Relaxed crystal structures

NaBa31Ti7PN32 (P1), relaxed in r2SCANh:
{"group": "P1", "cell": {"a": 14.082, "b": 13.816, "c": 9.2, "alpha": 73.75, "beta": 80.95, "gamma": 61.53}, "sites": [["Ba", "1a", 0.1057, 0.0032, 0.0613], ["Ba", "1a", 0.6089, -0.0256, 0.063], ["Ba", "1a", 0.1048, 0.4951, 0.0635], ["Ba", "1a", 0.6079, 0.4769, 0.0596], ["Ba", "1a", 0.4011, 0.4503, 0.9609], ["Ba", "1a", 0.9094, 0.4226, 0.9683], ["Ba", "1a", 0.4003, 0.9474, 0.9838], ["Ba", "1a", 0.9075, 0.9251, 0.9655], ["Ba", "1a", 0.1238, 0.3476, 0.4574], ["Ba", "1a", 0.6232, 0.326, 0.4544], ["Ba", "1a", 0.1244, 0.8421, 0.454], ["Ba", "1a", 0.5992, 0.8276, 0.4551], ["Ba", "1a", 0.3835, 0.0942, 0.5669], ["Ba", "1a", 0.8942, 0.081, 0.5588], ["Ba", "1a", 0.3903, 0.6086, 0.5644], ["Ba", "1a", 0.8834, 0.5838, 0.5675], ["Ba", "1a", 0.1375, 0.0436, 0.6421], ["Ba", "1a", 0.6417, 0.002, 0.6526], ["Ba", "1a", 0.1358, 0.5389, 0.658], ["Ba", "1a", 0.6483, 0.4954, 0.6587], ["Ba", "1a", 0.3665, 0.4238, 0.3712], ["Ba", "1a", 0.8838, 0.3778, 0.3705], ["Na", "1a", 0.3194, 0.9453, 0.3755], ["Ba", "1a", 0.8697, 0.8842, 0.3693], ["Ba", "1a", 0.1756, 0.2457, 0.8855], ["Ba", "1a", 0.6586, 0.2257, 0.8782], ["Ba", "1a", 0.1733, 0.7545, 0.8777], ["Ba", "1a", 0.6608, 0.7245, 0.8775], ["Ba", "1a", 0.3512, 0.1958, 0.1525], ["Ba", "1a", 0.8371, 0.1769, 0.1389], ["Ba", "1a", 0.3508, 0.699, 0.1446], ["Ba", "1a", 0.8351, 0.6767, 0.1428], ["P", "1a", 0.1395, 0.1593, 0.2666], ["Ti", "1a", 0.6318, 0.1311, 0.2708], ["Ti", "1a", 0.1285, 0.6577, 0.2661], ["Ti", "1a", 0.6332, 0.6232, 0.2721], ["Ti", "1a", 0.3811, 0.2932, 0.7546], ["Ti", "1a", 0.8855, 0.2653, 0.7576], ["Ti", "1a", 0.3803, 0.8021, 0.7539], ["Ti", "1a", 0.8793, 0.7696, 0.7566], ["N", "1a", 0.0421, 0.1193, 0.3382], ["N", "1a", 0.5332, 0.0663, 0.3448], ["N", "1a", 0.0206, 0.602, 0.3325], ["N", "1a", 0.5306, 0.5616, 0.3308], ["N", "1a", 0.4807, 0.3588, 0.6886], ["N", "1a", 0.9929, 0.3212, 0.6901], ["N", "1a", 0.4832, 0.8634, 0.7096], ["N", "1a", 0.9865, 0.8265, 0.6838], ["N", "1a", 0.0888, 0.2964, 0.1731], ["N", "1a", 0.5713, 0.2896, 0.1609], ["N", "1a", 0.0733, 0.8176, 0.1742], ["N", "1a", 0.5805, 0.7794, 0.1556], ["N", "1a", 0.44, 0.135, 0.8664], ["N", "1a", 0.9432, 0.107, 0.8538], ["N", "1a", 0.4378, 0.6422, 0.8603], ["N", "1a", 0.9377, 0.6104, 0.8569], ["N", "1a", 0.2171, 0.1403, 0.4054], ["N", "1a", 0.7256, 0.106, 0.4282], ["N", "1a", 0.2211, 0.6302, 0.4277], ["N", "1a", 0.7163, 0.6033, 0.4387], ["N", "1a", 0.2917, 0.3171, 0.5927], ["N", "1a", 0.7941, 0.2911, 0.5966], ["N", "1a", 0.2903, 0.8246, 0.5944], ["N", "1a", 0.7854, 0.7948, 0.5986], ["N", "1a", 0.2277, 0.0807, 0.1474], ["N", "1a", 0.736, 0.0487, 0.1287], ["N", "1a", 0.2315, 0.5753, 0.1247], ["N", "1a", 0.7436, 0.5337, 0.1413], ["N", "1a", 0.2734, 0.3789, 0.8914], ["N", "1a", 0.7812, 0.348, 0.898], ["N", "1a", 0.2716, 0.8856, 0.8939], ["N", "1a", 0.7761, 0.8527, 0.8966]]}

Ba31CaTi7SiN32 (P1), relaxed in r2SCANh:
{"group": "P1", "cell": {"a": 14.271, "b": 13.82, "c": 9.235, "alpha": 73.29, "beta": 80.33, "gamma": 59.82}, "sites": [["Ba", "1a", 0.1057, 0.0032, 0.0613], ["Ba", "1a", 0.6071, -0.0081, 0.0513], ["Ba", "1a", 0.105, 0.5033, 0.0552], ["Ba", "1a", 0.6103, 0.4907, 0.0535], ["Ba", "1a", 0.4058, 0.4453, 0.9662], ["Ba", "1a", 0.9117, 0.4305, 0.9663], ["Ba", "1a", 0.4045, 0.9437, 0.9686], ["Ba", "1a", 0.9104, 0.9291, 0.9686], ["Ba", "1a", 0.1274, 0.3444, 0.4514], ["Ba", "1a", 0.6271, 0.3371, 0.448], ["Ba", "1a", 0.1164, 0.8471, 0.4515], ["Ba", "1a", 0.6249, 0.8402, 0.4475], ["Ba", "1a", 0.3868, 0.0971, 0.5682], ["Ba", "1a", 0.8954, 0.0877, 0.5624], ["Ba", "1a", 0.3887, 0.5976, 0.5681], ["Ba", "1a", 0.8903, 0.5918, 0.5615], ["Ba", "1a", 0.1382, 0.0462, 0.6375], ["Ba", "1a", 0.6423, 0.0249, 0.6473], ["Ba", "1a", 0.1382, 0.5377, 0.6551], ["Ba", "1a", 0.6448, 0.5206, 0.65], ["Ba", "1a", 0.3662, 0.418, 0.3656], ["Ba", "1a", 0.8851, 0.386, 0.3669], ["Ba", "1a", 0.3696, 0.9114, 0.3649], ["Ca", "1a", 0.8558, 0.9115, 0.3647], ["Ba", "1a", 0.1768, 0.2463, 0.8842], ["Ba", "1a", 0.6728, 0.2349, 0.8749], ["Ba", "1a", 0.1752, 0.7541, 0.8619], ["Ba", "1a", 0.6729, 0.7371, 0.8744], ["Ba", "1a", 0.3435, 0.1974, 0.1458], ["Ba", "1a", 0.8409, 0.1841, 0.1409], ["Ba", "1a", 0.3448, 0.6945, 0.1422], ["Ba", "1a", 0.8384, 0.6896, 0.1404], ["Si", "1a", 0.1402, 0.1571, 0.2635], ["Ti", "1a", 0.6362, 0.1396, 0.2673], ["Ti", "1a", 0.1213, 0.6624, 0.2688], ["Ti", "1a", 0.6354, 0.641, 0.2672], ["Ti", "1a", 0.3837, 0.2919, 0.7512], ["Ti", "1a", 0.8849, 0.2767, 0.7552], ["Ti", "1a", 0.3828, 0.7924, 0.753], ["Ti", "1a", 0.8826, 0.7823, 0.7446], ["N", "1a", 0.034, 0.1228, 0.3399], ["N", "1a", 0.5278, 0.0897, 0.3409], ["N", "1a", 0.0305, 0.5892, 0.3289], ["N", "1a", 0.5288, 0.586, 0.3353], ["N", "1a", 0.4928, 0.3433, 0.6848], ["N", "1a", 0.9957, 0.3243, 0.6857], ["N", "1a", 0.4874, 0.8492, 0.6878], ["N", "1a", 0.9956, 0.8273, 0.6935], ["N", "1a", 0.0946, 0.3044, 0.1651], ["N", "1a", 0.5866, 0.2978, 0.1546], ["N", "1a", 0.0443, 0.8306, 0.2089], ["N", "1a", 0.5834, 0.8007, 0.1576], ["N", "1a", 0.4324, 0.1328, 0.8578], ["N", "1a", 0.9376, 0.1175, 0.8611], ["N", "1a", 0.4373, 0.6316, 0.8569], ["N", "1a", 0.9312, 0.6217, 0.8469], ["N", "1a", 0.229, 0.1273, 0.4092], ["N", "1a", 0.7342, 0.1089, 0.422], ["N", "1a", 0.2203, 0.6292, 0.4234], ["N", "1a", 0.724, 0.6162, 0.4273], ["N", "1a", 0.2929, 0.3223, 0.5894], ["N", "1a", 0.7926, 0.3039, 0.5958], ["N", "1a", 0.2927, 0.818, 0.594], ["N", "1a", 0.7953, 0.8137, 0.5764], ["N", "1a", 0.2331, 0.0702, 0.1358], ["N", "1a", 0.7423, 0.0439, 0.1388], ["N", "1a", 0.2275, 0.5872, 0.1184], ["N", "1a", 0.7425, 0.5523, 0.1313], ["N", "1a", 0.2785, 0.3826, 0.8863], ["N", "1a", 0.7804, 0.3647, 0.8925], ["N", "1a", 0.2744, 0.8782, 0.8937], ["N", "1a", 0.7747, 0.8691, 0.8819]]}

Ba31CaTi7SiN32 (P1), relaxed in HSEsol:
{"group": "P1", "cell": {"a": 13.072, "b": 13.265, "c": 9.534, "alpha": 72.31, "beta": 79.27, "gamma": 66.96}, "sites": [["Ba", "1a", 0.1057, 0.0032, 0.0613], ["Ba", "1a", 0.6042, 0.0052, 0.0724], ["Ba", "1a", 0.1072, 0.4979, 0.0759], ["Ba", "1a", 0.6061, 0.5045, 0.0709], ["Ba", "1a", 0.3988, 0.4909, 0.95], ["Ba", "1a", 0.8969, 0.4955, 0.9529], ["Ba", "1a", 0.397, 0.9921, 0.9499], ["Ba", "1a", 0.8959, 0.0016, 0.9499], ["Ba", "1a", 0.1169, 0.3479, 0.4816], ["Ba", "1a", 0.6355, 0.3659, 0.4722], ["Ba", "1a", 0.1221, 0.8605, 0.4627], ["Ba", "1a", 0.6312, 0.8699, 0.4666], ["Ba", "1a", 0.3686, 0.1238, 0.5606], ["Ba", "1a", 0.899, 0.1403, 0.5578], ["Ba", "1a", 0.375, 0.6271, 0.5547], ["Ba", "1a", 0.8778, 0.6371, 0.5536], ["Ca", "1a", 0.1586, 0.9986, 0.6631], ["Ba", "1a", 0.6342, 0.0435, 0.6656], ["Ba", "1a", 0.135, 0.5251, 0.6661], ["Ba", "1a", 0.6325, 0.5427, 0.6677], ["Ba", "1a", 0.3733, 0.4485, 0.3606], ["Ba", "1a", 0.8652, 0.4685, 0.3605], ["Ba", "1a", 0.372, 0.9527, 0.3564], ["Ba", "1a", 0.8634, 0.9726, 0.3545], ["Ba", "1a", 0.1397, 0.2557, 0.8902], ["Ba", "1a", 0.6556, 0.2624, 0.8884], ["Ba", "1a", 0.1509, 0.7528, 0.8922], ["Ba", "1a", 0.6533, 0.7624, 0.8894], ["Ba", "1a", 0.35, 0.2351, 0.1297], ["Ba", "1a", 0.8491, 0.2435, 0.1341], ["Ba", "1a", 0.3525, 0.7356, 0.1336], ["Ba", "1a", 0.8566, 0.7416, 0.1327], ["Ti", "1a", 0.1141, 0.1579, 0.2741], ["Ti", "1a", 0.6126, 0.1723, 0.2703], ["Ti", "1a", 0.1206, 0.6607, 0.2715], ["Ti", "1a", 0.6155, 0.6702, 0.2683], ["Ti", "1a", 0.3849, 0.3239, 0.7557], ["Si", "1a", 0.8771, 0.3402, 0.7607], ["Ti", "1a", 0.3876, 0.8266, 0.7523], ["Ti", "1a", 0.8892, 0.8356, 0.7558], ["N", "1a", 0.0107, 0.0815, 0.3121], ["N", "1a", 0.5111, 0.0896, 0.3333], ["N", "1a", 0.0179, 0.5798, 0.3313], ["N", "1a", 0.5159, 0.5865, 0.329], ["N", "1a", 0.4867, 0.4054, 0.6892], ["N", "1a", 0.9755, 0.411, 0.7006], ["N", "1a", 0.4906, 0.9064, 0.6911], ["N", "1a", 0.9945, 0.9172, 0.7005], ["N", "1a", 0.0412, 0.314, 0.1641], ["N", "1a", 0.538, 0.3217, 0.1508], ["N", "1a", 0.0485, 0.8139, 0.152], ["N", "1a", 0.5379, 0.8194, 0.1495], ["N", "1a", 0.4593, 0.1754, 0.8788], ["N", "1a", 0.9422, 0.1976, 0.8678], ["N", "1a", 0.4584, 0.6789, 0.8779], ["N", "1a", 0.9612, 0.6842, 0.8766], ["N", "1a", 0.1837, 0.1352, 0.4495], ["N", "1a", 0.701, 0.1614, 0.4228], ["N", "1a", 0.2014, 0.6498, 0.4286], ["N", "1a", 0.7003, 0.6607, 0.4228], ["N", "1a", 0.2961, 0.332, 0.6065], ["N", "1a", 0.8028, 0.3474, 0.6164], ["N", "1a", 0.3013, 0.8366, 0.5994], ["N", "1a", 0.8061, 0.8451, 0.6023], ["N", "1a", 0.2331, 0.0816, 0.1446], ["N", "1a", 0.727, 0.0927, 0.141], ["N", "1a", 0.237, 0.5803, 0.1443], ["N", "1a", 0.7325, 0.5913, 0.14], ["N", "1a", 0.2702, 0.4051, 0.8834], ["N", "1a", 0.768, 0.4157, 0.881], ["N", "1a", 0.2669, 0.9141, 0.8694], ["N", "1a", 0.772, 0.9143, 0.8832]]}

NaBa31Ti7PN32 (P1), relaxed in r2SCANh:
{"group": "P1", "cell": {"a": 13.38, "b": 13.558, "c": 9.47, "alpha": 72.97, "beta": 80.08, "gamma": 66.38}, "sites": [["Ba", "1a", 0.1057, 0.0032, 0.0613], ["Ba", "1a", 0.6039, 0.001, 0.0814], ["Ba", "1a", 0.1093, 0.5048, 0.0753], ["Ba", "1a", 0.6131, 0.4989, 0.0809], ["Ba", "1a", 0.3988, 0.4911, 0.9522], ["Ba", "1a", 0.8985, 0.4895, 0.9627], ["Ba", "1a", 0.3974, 0.9842, 0.9609], ["Ba", "1a", 0.8902, -0.0054, 0.9616], ["Ba", "1a", 0.121, 0.3479, 0.4797], ["Ba", "1a", 0.6406, 0.3527, 0.4862], ["Ba", "1a", 0.1244, 0.8682, 0.4763], ["Ba", "1a", 0.6244, 0.8663, 0.4738], ["Ba", "1a", 0.3738, 0.1264, 0.5666], ["Ba", "1a", 0.9473, 0.1348, 0.5849], ["Ba", "1a", 0.3836, 0.6237, 0.557], ["Ba", "1a", 0.8841, 0.6387, 0.5646], ["Na", "1a", 0.196, -0.0039, 0.6745], ["Ba", "1a", 0.6373, 0.0426, 0.6766], ["Ba", "1a", 0.1422, 0.5326, 0.6605], ["Ba", "1a", 0.6361, 0.5422, 0.6738], ["Ba", "1a", 0.3762, 0.4458, 0.3625], ["Ba", "1a", 0.8658, 0.4612, 0.3815], ["Ba", "1a", 0.3652, 0.9541, 0.3687], ["Ba", "1a", 0.8599, 0.9778, 0.3789], ["Ba", "1a", 0.1393, 0.2617, 0.8957], ["Ba", "1a", 0.6525, 0.2602, 0.8951], ["Ba", "1a", 0.1496, 0.7644, 0.8906], ["Ba", "1a", 0.6535, 0.7615, 0.8952], ["Ba", "1a", 0.3505, 0.2313, 0.1314], ["Ba", "1a", 0.848, 0.2367, 0.1483], ["Ba", "1a", 0.358, 0.7274, 0.1461], ["Ba", "1a", 0.859, 0.7316, 0.1461], ["Ti", "1a", 0.1143, 0.1624, 0.2724], ["Ti", "1a", 0.6096, 0.1712, 0.2753], ["Ti", "1a", 0.1234, 0.666, 0.2742], ["Ti", "1a", 0.6239, 0.6649, 0.2777], ["Ti", "1a", 0.3843, 0.3217, 0.7576], ["P", "1a", 0.873, 0.3324, 0.7714], ["Ti", "1a", 0.3946, 0.8152, 0.7632], ["Ti", "1a", 0.8837, 0.8279, 0.7641], ["N", "1a", 0.0131, 0.0875, 0.3089], ["N", "1a", 0.5101, 0.0903, 0.3362], ["N", "1a", 0.0287, 0.5805, 0.3429], ["N", "1a", 0.5323, 0.5779, 0.3373], ["N", "1a", 0.4859, 0.3981, 0.6962], ["N", "1a", 0.9589, 0.3993, 0.6963], ["N", "1a", 0.4837, 0.906, 0.7013], ["N", "1a", 0.9789, 0.913, 0.7025], ["N", "1a", 0.0439, 0.3198, 0.1681], ["N", "1a", 0.5362, 0.3214, 0.156], ["N", "1a", 0.0443, 0.8154, 0.154], ["N", "1a", 0.5425, 0.8154, 0.1695], ["N", "1a", 0.4559, 0.1709, 0.8734], ["N", "1a", 0.9396, 0.202, 0.8704], ["N", "1a", 0.4804, 0.6663, 0.8735], ["N", "1a", 0.9604, 0.673, 0.8661], ["N", "1a", 0.1802, 0.1398, 0.4524], ["N", "1a", 0.6928, 0.1595, 0.4318], ["N", "1a", 0.2055, 0.6585, 0.4313], ["N", "1a", 0.7107, 0.6537, 0.4344], ["N", "1a", 0.2961, 0.3362, 0.6007], ["N", "1a", 0.8032, 0.3322, 0.6385], ["N", "1a", 0.3143, 0.8229, 0.6044], ["N", "1a", 0.7954, 0.8432, 0.6103], ["N", "1a", 0.2291, 0.0893, 0.1377], ["N", "1a", 0.7246, 0.0923, 0.146], ["N", "1a", 0.2373, 0.5886, 0.1415], ["N", "1a", 0.7393, 0.5889, 0.144], ["N", "1a", 0.2722, 0.4023, 0.8882], ["N", "1a", 0.7758, 0.4021, 0.8865], ["N", "1a", 0.28, 0.8861, 0.9018], ["N", "1a", 0.7736, 0.8999, 0.905]]}

Ba31LaTi7BN32 (P1), relaxed in r2SCANh:
{"group": "P1", "cell": {"a": 13.019, "b": 13.241, "c": 9.878, "alpha": 71.96, "beta": 81.4, "gamma": 69.7}, "sites": [["Ba", "1a", 0.1057, 0.0032, 0.0613], ["Ba", "1a", 0.6296, 0.0046, 0.0734], ["Ba", "1a", 0.1198, 0.4988, 0.079], ["Ba", "1a", 0.5984, 0.5181, 0.1078], ["Ba", "1a", 0.4039, 0.5135, 0.9487], ["Ba", "1a", 0.8945, 0.503, 0.9426], ["Ba", "1a", 0.405, 1.0132, 0.945], ["Ba", "1a", 0.8771, 0.0825, 0.8718], ["Ba", "1a", 0.1277, 0.3445, 0.4912], ["Ba", "1a", 0.6413, 0.3616, 0.5018], ["Ba", "1a", 0.1333, 0.8543, 0.474], ["Ba", "1a", 0.6368, 0.8645, 0.4876], ["Ba", "1a", 0.3958, 0.1347, 0.5431], ["Ba", "1a", 0.9122, 0.1388, 0.5205], ["Ba", "1a", 0.4165, 0.6381, 0.56], ["Ba", "1a", 0.9152, 0.6549, 0.5287], ["La", "1a", 0.1546, 0.0359, 0.6574], ["Ba", "1a", 0.6628, 0.0391, 0.6563], ["Ba", "1a", 0.1598, 0.5289, 0.6738], ["Ba", "1a", 0.7175, 0.5132, 0.6746], ["Ba", "1a", 0.3824, 0.4569, 0.3796], ["Ba", "1a", 0.8794, 0.4758, 0.3557], ["Ba", "1a", 0.3748, 0.9676, 0.3478], ["Ba", "1a", 0.8772, 0.9694, 0.3232], ["Ba", "1a", 0.1491, 0.2641, 0.8861], ["Ba", "1a", 0.6394, 0.295, 0.9057], ["Ba", "1a", 0.1599, 0.7682, 0.9024], ["Ba", "1a", 0.6515, 0.7621, 0.9014], ["Ba", "1a", 0.3685, 0.2441, 0.1354], ["Ba", "1a", 0.842, 0.2658, 0.1603], ["Ba", "1a", 0.3699, 0.7506, 0.1372], ["Ba", "1a", 0.8826, 0.7522, 0.1186], ["Ti", "1a", 0.1257, 0.1637, 0.2536], ["Ti", "1a", 0.6279, 0.1774, 0.2669], ["Ti", "1a", 0.1454, 0.6573, 0.278], ["Ti", "1a", 0.6437, 0.6795, 0.2702], ["Ti", "1a", 0.3931, 0.3293, 0.7699], ["B", "1a", 0.9293, 0.3148, 0.6813], ["Ti", "1a", 0.3907, 0.8493, 0.7569], ["Ti", "1a", 0.9079, 0.8486, 0.755], ["N", "1a", 0.025, 0.078, 0.2964], ["N", "1a", 0.5411, 0.0764, 0.3265], ["N", "1a", 0.0424, 0.5738, 0.321], ["N", "1a", 0.551, 0.5864, 0.3543], ["N", "1a", 0.4869, 0.4192, 0.6933], ["N", "1a", 0.9482, 0.4249, 0.6608], ["N", "1a", 0.4978, 0.9281, 0.705], ["N", "1a", 1.0125, 0.9372, 0.7098], ["N", "1a", 0.0431, 0.3163, 0.1503], ["N", "1a", 0.534, 0.3245, 0.1714], ["N", "1a", 0.0703, 0.8119, 0.182], ["N", "1a", 0.5534, 0.8212, 0.1481], ["N", "1a", 0.4765, 0.1889, 0.8969], ["N", "1a", 1.0202, 0.203, 0.7212], ["N", "1a", 0.4528, 0.7079, 0.8935], ["N", "1a", 0.9866, 0.6966, 0.8641], ["N", "1a", 0.2095, 0.144, 0.4167], ["N", "1a", 0.7167, 0.1741, 0.4108], ["N", "1a", 0.2246, 0.6463, 0.4403], ["N", "1a", 0.7397, 0.6831, 0.4037], ["N", "1a", 0.3038, 0.3264, 0.6266], ["N", "1a", 0.8218, 0.315, 0.6378], ["N", "1a", 0.3123, 0.8547, 0.599], ["N", "1a", 0.8286, 0.8641, 0.593], ["N", "1a", 0.2361, 0.094, 0.1261], ["N", "1a", 0.7436, 0.1211, 0.1246], ["N", "1a", 0.2579, 0.588, 0.1505], ["N", "1a", 0.7522, 0.6047, 0.1434], ["N", "1a", 0.2812, 0.4072, 0.8919], ["N", "1a", 0.7355, 0.4437, 0.9381], ["N", "1a", 0.2687, 0.9385, 0.8593], ["N", "1a", 0.7962, 0.9246, 0.8752]]}

Ba31CaTi7SiN32 (P1), relaxed in r2SCANh:
{"group": "P1", "cell": {"a": 13.878, "b": 13.686, "c": 9.3, "alpha": 73, "beta": 83.03, "gamma": 62.56}, "sites": [["Ba", "1a", 0.1057, 0.0032, 0.0613], ["Ba", "1a", 0.6005, 0.0096, 0.0486], ["Ba", "1a", 0.1056, 0.4993, 0.0646], ["Ba", "1a", 0.6052, 0.5084, 0.0465], ["Ba", "1a", 0.3688, 0.4968, 0.9314], ["Ba", "1a", 0.8706, 0.5016, 0.9333], ["Ba", "1a", 0.3634, 1.0018, 0.9362], ["Ba", "1a", 0.8669, 0.9996, 0.9276], ["Ca", "1a", 0.1013, 0.3694, 0.4606], ["Ba", "1a", 0.5857, 0.3686, 0.4472], ["Ba", "1a", 0.0836, 0.8755, 0.45], ["Ba", "1a", 0.5826, 0.8679, 0.4526], ["Ba", "1a", 0.3817, 0.1411, 0.5263], ["Ba", "1a", 0.887, 0.1317, 0.5236], ["Ba", "1a", 0.3842, 0.6373, 0.5313], ["Ba", "1a", 0.8904, 0.625, 0.5293], ["Ba", "1a", 0.1443, 0.0755, 0.6222], ["Ba", "1a", 0.6528, 0.0571, 0.6226], ["Ba", "1a", 0.1515, 0.5568, 0.6341], ["Ba", "1a", 0.6516, 0.5564, 0.6203], ["Ba", "1a", 0.3178, 0.4469, 0.3595], ["Ba", "1a", 0.8332, 0.434, 0.3561], ["Ba", "1a", 0.3117, 0.9529, 0.3599], ["Ba", "1a", 0.8167, 0.9435, 0.3548], ["Ba", "1a", 0.1134, 0.2965, 0.8646], ["Ba", "1a", 0.6206, 0.3037, 0.8443], ["Ba", "1a", 0.1148, 0.8015, 0.8543], ["Ba", "1a", 0.6138, 0.8031, 0.8514], ["Ba", "1a", 0.3496, 0.2043, 0.1388], ["Ba", "1a", 0.8617, 0.211, 0.121], ["Ba", "1a", 0.3548, 0.7017, 0.1328], ["Ba", "1a", 0.8542, 0.7062, 0.1302], ["Si", "1a", 0.1124, 0.1957, 0.2369], ["Ti", "1a", 0.6142, 0.1936, 0.2297], ["Ti", "1a", 0.1106, 0.6886, 0.2391], ["Ti", "1a", 0.6139, 0.6895, 0.2352], ["Ti", "1a", 0.3579, 0.3109, 0.7488], ["Ti", "1a", 0.8682, 0.308, 0.7395], ["Ti", "1a", 0.3549, 0.8179, 0.7474], ["Ti", "1a", 0.8592, 0.8086, 0.7473], ["N", "1a", 0.0699, 0.0905, 0.3426], ["N", "1a", 0.5648, 0.0807, 0.3368], ["N", "1a", 0.0675, 0.5683, 0.3423], ["N", "1a", 0.56, 0.5805, 0.3353], ["N", "1a", 0.408, 0.423, 0.6442], ["N", "1a", 0.9377, 0.3984, 0.6145], ["N", "1a", 0.4006, 0.933, 0.6405], ["N", "1a", 0.9099, 0.9194, 0.6401], ["N", "1a", 0.0048, 0.3308, 0.1496], ["N", "1a", 0.5028, 0.3523, 0.1666], ["N", "1a", -0.0053, 0.8437, 0.1691], ["N", "1a", 0.5016, 0.848, 0.1665], ["N", "1a", 0.4701, 0.1527, 0.8077], ["N", "1a", 0.9711, 0.1508, 0.8338], ["N", "1a", 0.4718, 0.6609, 0.8111], ["N", "1a", 0.9716, 0.6514, 0.8233], ["N", "1a", 0.1981, 0.2053, 0.3587], ["N", "1a", 0.7213, 0.1779, 0.3617], ["N", "1a", 0.213, 0.6814, 0.3708], ["N", "1a", 0.7181, 0.6735, 0.373], ["N", "1a", 0.2484, 0.328, 0.6169], ["N", "1a", 0.7618, 0.3198, 0.61], ["N", "1a", 0.2505, 0.8285, 0.6161], ["N", "1a", 0.7549, 0.8201, 0.6147], ["N", "1a", 0.205, 0.1288, 0.0975], ["N", "1a", 0.7021, 0.1334, 0.0665], ["N", "1a", 0.204, 0.6284, 0.0799], ["N", "1a", 0.7063, 0.629, 0.0748], ["N", "1a", 0.2698, 0.3727, 0.9108], ["N", "1a", 0.774, 0.3833, 0.8881], ["N", "1a", 0.2655, 0.8764, 0.9114], ["N", "1a", 0.7658, 0.8748, 0.9038]]}

Ba31CaTi7SiN32 (P1), relaxed in r2SCANh:
{"group": "P1", "cell": {"a": 13.55, "b": 13.64, "c": 9.413, "alpha": 72.73, "beta": 80, "gamma": 64.55}, "sites": [["Ba", "1a", 0.1057, 0.0032, 0.0663], ["Ba", "1a", 0.6041, 0.003, 0.0593], ["Ba", "1a", 0.1039, 0.5114, 0.0489], ["Ba", "1a", 0.6064, 0.5042, 0.0514], ["Ba", "1a", 0.3963, 0.487, 0.9402], ["Ba", "1a", 0.8991, 0.4802, 0.9416], ["Ba", "1a", 0.3919, 0.9893, 0.9429], ["Ba", "1a", 0.8932, 0.9944, 0.9221], ["Ba", "1a", 0.1299, 0.3683, 0.4366], ["Ba", "1a", 0.6258, 0.3545, 0.4521], ["Ba", "1a", 0.1164, 0.8744, 0.4536], ["Ba", "1a", 0.6145, 0.8572, 0.4586], ["Ba", "1a", 0.3765, 0.1318, 0.5404], ["Ca", "1a", 0.8778, 0.1248, 0.5172], ["Ba", "1a", 0.3791, 0.6344, 0.5433], ["Ba", "1a", 0.8774, 0.6213, 0.547], ["Ba", "1a", 0.1221, 0.0627, 0.6308], ["Ba", "1a", 0.6374, 0.0408, 0.6452], ["Ba", "1a", 0.1352, 0.5438, 0.6395], ["Ba", "1a", 0.6358, 0.5305, 0.6507], ["Ba", "1a", 0.3689, 0.4583, 0.3438], ["Ba", "1a", 0.8762, 0.4241, 0.3585], ["Ba", "1a", 0.3582, 0.9604, 0.3436], ["Ba", "1a", 0.8615, 0.9421, 0.3459], ["Ba", "1a", 0.1467, 0.2625, 0.8789], ["Ba", "1a", 0.6498, 0.2617, 0.871], ["Ba", "1a", 0.1491, 0.7697, 0.8719], ["Ba", "1a", 0.6486, 0.762, 0.8731], ["Ba", "1a", 0.3445, 0.2334, 0.1215], ["Ba", "1a", 0.8528, 0.2276, 0.1265], ["Ba", "1a", 0.353, 0.7285, 0.1221], ["Ba", "1a", 0.8502, 0.7233, 0.1228], ["Si", "1a", 0.1229, 0.1749, 0.2531], ["Ti", "1a", 0.6237, 0.167, 0.2544], ["Ti", "1a", 0.1168, 0.6753, 0.2501], ["Ti", "1a", 0.6242, 0.6586, 0.257], ["Ti", "1a", 0.3822, 0.3259, 0.7389], ["Ti", "1a", 0.8878, 0.3101, 0.744], ["Ti", "1a", 0.3755, 0.83, 0.7395], ["Ti", "1a", 0.8758, 0.8247, 0.736], ["N", "1a", 0.0255, 0.1156, 0.3368], ["N", "1a", 0.527, 0.0878, 0.3238], ["N", "1a", 0.0215, 0.5961, 0.3213], ["N", "1a", 0.5248, 0.5838, 0.3177], ["N", "1a", 0.4807, 0.4029, 0.6771], ["N", "1a", 0.9807, 0.3898, 0.6554], ["N", "1a", 0.4735, 0.9074, 0.6838], ["N", "1a", 0.9581, 0.9212, 0.6559], ["N", "1a", 0.0602, 0.318, 0.1486], ["N", "1a", 0.5496, 0.3233, 0.1508], ["N", "1a", 0.0386, 0.8246, 0.1281], ["N", "1a", 0.5503, 0.8127, 0.1408], ["N", "1a", 0.4541, 0.1717, 0.8559], ["N", "1a", 0.9703, 0.1711, 0.8784], ["N", "1a", 0.4516, 0.6725, 0.8417], ["N", "1a", 0.9578, 0.6692, 0.8398], ["N", "1a", 0.208, 0.1607, 0.3922], ["N", "1a", 0.7195, 0.1459, 0.4063], ["N", "1a", 0.2044, 0.6646, 0.405], ["N", "1a", 0.7065, 0.6421, 0.4192], ["N", "1a", 0.2997, 0.343, 0.5768], ["N", "1a", 0.8068, 0.298, 0.5983], ["N", "1a", 0.288, 0.8497, 0.5798], ["N", "1a", 0.7857, 0.8365, 0.5862], ["N", "1a", 0.2231, 0.096, 0.1273], ["N", "1a", 0.7304, 0.0912, 0.1135], ["N", "1a", 0.2292, 0.5956, 0.1159], ["N", "1a", 0.7392, 0.5771, 0.1235], ["N", "1a", 0.2695, 0.4071, 0.8708], ["N", "1a", 0.7742, 0.3985, 0.8701], ["N", "1a", 0.2654, 0.9036, 0.8798], ["N", "1a", 0.7682, 0.8954, 0.8793]]}
